Relaxed crystal structures

EuInBS3 (P-6), relaxed in r2SCAN+rVV10:
{"group": "P-6", "cell": {"a": 6.376, "c": 4.008}, "sites": [["B", "1a", 0, 0, 0], ["S", "3j", 0.2647, 0.9618, 0], ["Eu", "1d", "1/3", "2/3", 0.5], ["In", "1f", "2/3", "1/3", 0.5]]}

EuInBS4 (Ama2), relaxed in r2SCAN+rVV10:
{"group": "Ama2", "cell": {"a": 9.94, "b": 9.686, "c": 6.134}, "sites": [["Eu", "4a", 0, 0, 0], ["In", "4b", 0.25, 0.1706, 0.4379], ["B", "4b", 0.25, 0.2868, 0.9881], ["S", "8c", 0.0901, 0.2828, 0.1746], ["S", "4b", 0.25, 0.4299, 0.7732], ["S", "4b", 0.25, 0.1142, 0.8238]]}

EuInBS4 (I-4), relaxed in r2SCAN+rVV10:
{"group": "I-4", "cell": {"a": 6.297, "c": 7.351}, "sites": [["B", "2a", 0, 0, 0], ["Eu", "2b", 0, 0, 0.5], ["In", "2c", 0, 0.5, 0.25], ["S", "8g", 0.1894, 0.1737, 0.1448]]}

LiEuInS3 (Cmcm), relaxed in r2SCAN+rVV10:
{"group": "Cmcm", "cell": {"a": 3.906, "b": 12.744, "c": 9.703}, "sites": [["Eu", "4c", 0, 0.7501, 0.25], ["In", "4a", 0, 0, 0], ["Li", "4c", 0, 0.4757, 0.25], ["S", "8f", 0, 0.3626, 0.0562], ["S", "4c", 0, 0.0799, 0.25]]}

EuInBS4 (Cc), relaxed in r2SCAN+rVV10:
{"group": "Cc", "cell": {"a": 6.306, "b": 14.359, "c": 6.831, "beta": 91.05}, "sites": [["Eu", "4a", 0, 0.151, 0], ["In", "4a", 0.0177, 0.4383, 0.054], ["B", "4a", 0.482, 0.3661, 0.9733], ["S", "4a", 0.2364, 0.1725, 0.3895], ["S", "4a", 0.2428, 0.3195, 0.8586], ["S", "4a", 0.4477, 0.46, 0.1472], ["S", "4a", 0.4638, 0.0934, 0.9088]]}

EuInBS4 (P-42c), relaxed in r2SCAN+rVV10:
{"group": "P-42c", "cell": {"a": 6.254, "c": 7.489}, "sites": [["In", "2e", 0, 0, 0], ["B", "2b", 0.5, 0, 0.25], ["Eu", "2d", 0, 0.5, 0.25], ["S", "8n", 0.3264, 0.1903, 0.1058]]}

EuInAlS4 (Ama2), relaxed in r2SCAN+rVV10:
{"group": "Ama2", "cell": {"a": 10.333, "b": 10.206, "c": 6.279}, "sites": [["Eu", "4a", 0, 0, 0], ["Al", "4b", 0.25, 0.2702, -0.0097], ["In", "4b", 0.25, 0.2264, 0.4839], ["S", "8c", 0.0776, 0.261, 0.2143], ["S", "4b", 0.25, 0.0815, 0.7906], ["S", "4b", 0.25, 0.4249, 0.7376]]}
